Relaxed point defects in CaTiGeO5 (C2/c)

Each is one defect in a periodic cell, named by the atoms that it adds and removes. Nearby atoms may have rearranged, and its site needn't be the most stable one. Unless it was free, the lattice is the bulk crystal's, which may come from another functional.

Ta in place of one Ti atom (Ca24Ge24O120TaTi23, charge +1), loosely relaxed in r2SCAN:
192
Lattice="0.9159 0 13.0668 9.5474 -8.8813 -6.5152 9.5474 8.8813 -6.5152" pbc="T T T"
O 18.355 0.637 -11.384
O 15.807 0.517 -10.259
Ti 17.624 -0.015 -9.703
O 14.734 -2.595 -9.076
O 13.602 -5.039 -8.141
Ge 13.601 -1.617 -8.139
O 16.927 -0.605 -8.117
Ca 13.597 1.541 -8.141
O 13.607 3.845 -8.141
O 12.47 -2.594 -7.197
O 15.794 1.846 -7.18
O 11.035 -4.949 -7.008
O 14.37 -0.512 -6.994
O 11.039 3.934 -7.025
Ti 12.887 -4.433 -6.512
Ti 9.548 0 -6.515
Ti 16.198 0.011 -6.463
Ti 12.882 4.438 -6.509
O 14.732 -3.924 -6.014
O 11.395 0.509 -6.021
O 18.055 0.51 -5.993
O 9.961 -1.847 -5.827
O 16.625 -1.839 -5.798
O 13.292 2.594 -5.816
O 9.948 7.04 -5.777
O 12.158 -3.851 -4.879
Ge 8.829 -2.814 -4.881
Ge 15.494 -2.822 -4.863
Ca 12.158 -1.544 -4.878
O 8.828 0.595 -4.885
O 15.487 0.603 -4.858
Ge 12.158 1.617 -4.879
Ca 8.828 2.891 -4.885
Ca 15.489 2.906 -4.861
O 12.153 5.031 -4.879
Ge 8.806 6.029 -4.852
Ca 8.77 -5.938 -4.781
O 11.017 -6.287 -3.936
O 7.692 -1.841 -3.945
O 14.359 -1.847 -3.924
O 11.03 2.593 -3.936
O 7.685 7.043 -3.945
O 9.596 -3.91 -3.725
O 6.258 0.512 -3.747
O 12.923 0.509 -3.733
O 9.587 4.939 -3.718
Ti 4.774 -4.441 -3.258
Ti 8.11 0.002 -3.255
Ti 4.774 4.44 -3.258
Ti 11.445 -4.432 -3.239
Ti 14.751 -0.006 -3.225
Ti 11.447 4.432 -3.241
O 6.631 -4.965 -2.774
O 13.29 -4.956 -2.755
O 9.955 -0.514 -2.757
O 6.62 3.931 -2.759
O 13.291 3.93 -2.751
O 9.94 8.366 -2.758
O 16.621 -0.506 -2.747
O 5.19 -2.598 -2.564
O 11.858 -2.595 -2.551
O 8.524 1.846 -2.565
O 11.858 6.289 -2.563
O 8.512 -7.047 -2.529
O 15.175 1.846 -2.548
Ca 10.72 -7.341 -1.604
Ge 7.378 -6.057 -1.601
O 10.721 -5.04 -1.613
Ca 7.397 -2.9 -1.627
Ca 14.05 -2.905 -1.593
Ge 4.059 -1.62 -1.623
Ge 10.723 -1.617 -1.613
Ge 17.371 -1.644 -1.633
O 7.389 -0.598 -1.624
O 14.058 -0.601 -1.6
Ca 4.079 1.541 -1.644
Ca 10.72 1.538 -1.611
Ca 17.35 1.562 -1.632
Ge 7.395 2.823 -1.623
Ge 14.05 2.825 -1.601
O 10.73 3.841 -1.611
Ca 7.376 5.968 -1.591
Ge 10.724 7.261 -1.62
O 2.921 -2.59 -0.68
O 9.593 -2.595 -0.674
O 16.257 -2.593 -0.657
O 6.264 1.845 -0.683
O 12.922 1.847 -0.661
O 9.593 6.288 -0.674
O 8.15 -4.946 -0.469
O 4.821 -0.507 -0.485
O 11.493 -0.511 -0.472
O 18.157 -0.525 -0.487
O 8.162 3.927 -0.477
O 14.833 3.93 -0.469
Ti 10.002 -4.439 0.018
Ta 0 0 -0.001
Ti 6.678 -0.003 0.002
Ti 13.333 0.003 0.034
Ti 10.009 4.439 0.018
O 5.179 -3.93 0.505
O 11.849 -3.927 0.513
O 1.853 0.525 0.524
O 8.519 0.511 0.508
O 15.19 0.506 0.521
O 11.861 4.946 0.505
O 10.418 -6.288 0.71
O 7.089 -1.847 0.697
O 13.747 -1.845 0.719
O 3.755 2.593 0.693
O 10.418 2.595 0.71
O 17.091 2.589 0.717
Ca 12.635 -5.969 1.627
O 9.281 -3.841 1.647
Ge 5.961 -2.825 1.637
Ca 9.291 -1.538 1.648
O 5.954 0.601 1.636
Ge 9.288 1.617 1.65
Ca 5.962 2.904 1.629
O 9.29 5.04 1.65
Ge 12.633 6.057 1.637
Ca 9.291 7.341 1.64
Ge 9.287 -7.261 1.656
Ge 12.616 -2.823 1.659
Ca 2.661 -1.563 1.668
Ca 15.932 -1.542 1.68
O 12.622 0.598 1.661
Ge 2.641 1.644 1.67
Ge 15.952 1.62 1.659
Ca 12.615 2.9 1.663
O 8.153 -6.289 2.599
O 4.836 -1.846 2.584
O 11.487 -1.847 2.601
O 8.153 2.595 2.587
O 14.821 2.597 2.6
O 11.499 7.046 2.565
O 10.071 -8.367 2.793
O 6.72 -3.93 2.787
O 13.391 -3.932 2.795
O 3.39 0.505 2.784
O 10.056 0.513 2.793
O 6.721 4.956 2.791
O 13.38 4.964 2.81
Ti 8.564 -4.432 3.277
Ti 5.26 0.005 3.261
Ti 11.901 -0.002 3.291
Ti 8.567 4.432 3.275
O 10.424 -4.939 3.754
O 7.088 -0.509 3.769
O 13.753 -0.513 3.783
O 10.415 3.91 3.761
O 12.326 -7.043 3.981
O 8.982 -2.593 3.972
O 5.653 1.847 3.96
O 12.319 1.841 3.981
O 8.995 6.286 3.972
Ca 11.24 5.938 4.819
Ge 11.206 -6.029 4.889
O 7.859 -5.032 4.915
Ca 4.522 -2.907 4.897
Ca 11.183 -2.891 4.921
Ge 7.853 -1.617 4.915
O 4.525 -0.603 4.894
O 11.183 -0.595 4.921
Ca 7.853 1.544 4.914
Ge 4.518 2.821 4.899
Ge 11.182 2.814 4.917
O 7.853 3.85 4.915
O 10.064 -7.04 5.813
O 3.386 1.839 5.834
O 6.719 -2.595 5.852
O 10.05 1.847 5.863
O 1.956 -0.511 6.029
O 8.616 -0.51 6.057
O 5.279 3.924 6.05
Ti 7.129 -4.438 6.545
Ti 3.813 -0.011 6.499
Ti 7.125 4.432 6.548
O 5.641 0.512 7.03
O 8.977 4.949 7.044
O 8.972 -3.935 7.061
O 4.217 -1.846 7.216
O 7.542 2.593 7.233
O 6.404 -3.845 8.177
Ca 6.414 -1.541 8.177
O 3.084 0.604 8.153
Ge 6.411 1.617 8.175
O 6.41 5.038 8.177
O 5.278 2.595 9.112
Ti 2.387 0.014 9.739
O 4.204 -0.518 10.295
O 1.657 -0.637 11.42

Ta in place of one Ti atom (Ca10Ge10O50TaTi9, charge +1), loosely relaxed in HSE06:
80
Lattice="6.2123 4.4406 -6.5213 7.1282 4.4406 6.5455 10.0054 -4.4406 0.0182" pbc="T T T"
O 15.475 0.624 -4.865
Ge 12.168 1.611 -4.882
Ca 8.868 2.874 -4.847
O 4.367 2.602 -3.95
O 11.053 2.602 -3.942
O 12.945 0.512 -3.747
O 9.621 4.958 -3.746
Ti 8.111 0 -3.253
Ti 11.476 4.442 -3.276
Ti 14.75 -0.02 -3.17
O 9.953 -0.505 -2.765
O 6.6 3.924 -2.751
O 13.304 3.898 -2.769
O 8.518 1.845 -2.571
O 11.87 6.282 -2.563
O 15.181 1.826 -2.517
Ca 14.129 5.955 -1.712
Ge 10.746 -1.593 -1.644
O 7.41 -0.589 -1.619
O 14.06 -0.597 -1.596
Ca 4.064 1.542 -1.617
Ca 17.384 1.544 -1.582
Ca 10.739 1.553 -1.626
Ge 7.394 2.823 -1.629
Ge 14.058 2.819 -1.592
Ge 20.718 2.801 -1.633
O 10.756 3.857 -1.619
O 17.393 3.851 -1.6
O 9.618 -2.605 -0.716
O 6.282 1.84 -0.68
O 9.609 6.278 -0.686
O 16.278 6.293 -0.652
O 12.937 1.848 -0.648
O 4.847 -0.505 -0.51
O 11.51 -0.504 -0.504
O 8.187 3.93 -0.512
O 14.842 3.95 -0.498
O 21.509 3.918 -0.5
Ta 0.004 0.002 -0.003
Ti 6.682 -0.006 -0.004
Ti 10.027 4.423 -0.031
Ti 16.669 4.447 0.043
Ti 13.325 0.019 0.071
O 1.843 0.524 0.539
O 8.51 0.491 0.537
O 11.842 4.945 0.542
O 18.505 4.945 0.548
O 15.165 0.511 0.551
O 7.074 -1.853 0.691
O 13.743 -1.837 0.724
O 10.414 2.593 0.686
O 17.07 2.6 0.719
O 13.734 7.047 0.753
O 5.958 0.59 1.638
Ge 9.293 1.622 1.63
Ca 5.968 2.897 1.62
O 9.292 5.037 1.635
O 12.595 0.584 1.657
Ge 2.635 1.641 1.672
Ge 15.957 1.618 1.668
Ca 12.612 2.889 1.665
Ca 19.289 2.898 1.655
O 15.941 5.03 1.658
Ge 12.607 6.034 1.681
Ca 9.221 -1.514 1.753
O 11.482 -1.841 2.602
O 8.171 2.616 2.555
O 14.833 2.595 2.61
O 10.048 0.543 2.807
O 16.752 0.516 2.789
O 13.399 4.946 2.803
Ti 8.601 4.459 3.21
Ti 11.875 -0.002 3.316
O 13.731 -0.518 3.784
O 10.407 3.927 3.786
O 12.3 1.838 3.981
O 18.986 1.839 3.987
Ca 14.484 1.567 4.884
Ge 11.184 2.829 4.921
O 7.877 3.816 4.903

Ta in place of one Ti atom (Ca10Ge10O50TaTi9, atomic moments summing to 0.9 μB), loosely relaxed in HSE06:
80
Lattice="6.2123 4.4406 -6.5213 7.1282 4.4406 6.5455 10.0054 -4.4406 0.0182" pbc="T T T"
O 15.464 0.658 -4.91
Ge 12.138 1.621 -4.882
Ca 8.808 2.882 -4.794
O 4.324 2.541 -3.983
O 11.012 2.64 -3.976
O 12.821 0.507 -3.732
O 9.612 4.978 -3.73
Ti 11.466 4.447 -3.285
Ti 14.759 -0.011 -3.193
O 9.959 -0.531 -2.78
O 6.729 3.928 -2.78
O 13.286 3.91 -2.758
O 11.872 6.286 -2.564
O 8.562 1.806 -2.537
O 15.221 1.895 -2.489
Ca 10.796 1.539 -1.674
Ca 4.094 1.554 -1.656
Ca 14.125 5.963 -1.714
Ge 10.755 -1.596 -1.643
O 7.416 -0.597 -1.615
Ca 17.373 1.533 -1.603
Ge 7.425 2.816 -1.636
Ge 14.07 2.839 -1.583
Ge 20.706 2.789 -1.643
O 10.741 3.847 -1.631
O 17.386 3.852 -1.6
O 14.057 -0.626 -1.531
O 9.615 -2.61 -0.741
O 6.3 1.835 -0.689
O 9.607 6.266 -0.687
O 16.264 6.306 -0.655
O 12.953 1.854 -0.639
O 4.849 -0.492 -0.526
O 11.498 -0.5 -0.497
O 8.197 3.896 -0.468
O 21.497 3.911 -0.516
O 14.821 3.987 -0.479
Ti 6.685 -0.007 -0.008
Ti 13.349 0.001 0.027
Ti 10.029 4.409 -0.027
Ti 16.674 4.455 0.022
Ta 13.336 8.877 0.023
O 1.845 0.517 0.55
O 11.858 4.905 0.527
O 18.5 4.983 0.496
O 8.507 0.481 0.554
O 15.179 0.51 0.567
O 7.062 -1.845 0.7
O 13.749 -1.848 0.738
O 10.427 2.58 0.687
O 17.074 2.612 0.722
O 13.713 7.031 0.739
O 5.952 0.6 1.633
Ge 9.297 1.621 1.63
Ca 5.977 2.899 1.603
O 9.3 5.038 1.63
O 12.587 0.579 1.67
Ge 2.628 1.647 1.677
Ge 15.968 1.624 1.672
Ca 12.627 2.867 1.657
Ca 19.294 2.914 1.677
O 15.961 5.037 1.667
Ge 12.592 6.009 1.677
Ca 9.193 -1.511 1.803
O 8.169 2.615 2.549
O 11.469 -1.831 2.591
O 14.835 2.589 2.613
O 16.762 0.519 2.789
O 10.034 0.553 2.826
O 13.419 4.932 2.79
Ti 8.609 4.461 3.21
Ti 11.879 0.009 3.288
Ti 15.254 4.437 3.288
O 13.727 -0.515 3.788
O 10.414 3.922 3.773
O 12.302 1.845 3.984
O 18.997 1.825 4.002
Ca 14.471 1.565 4.901
Ge 11.181 2.829 4.922
O 7.884 3.816 4.886
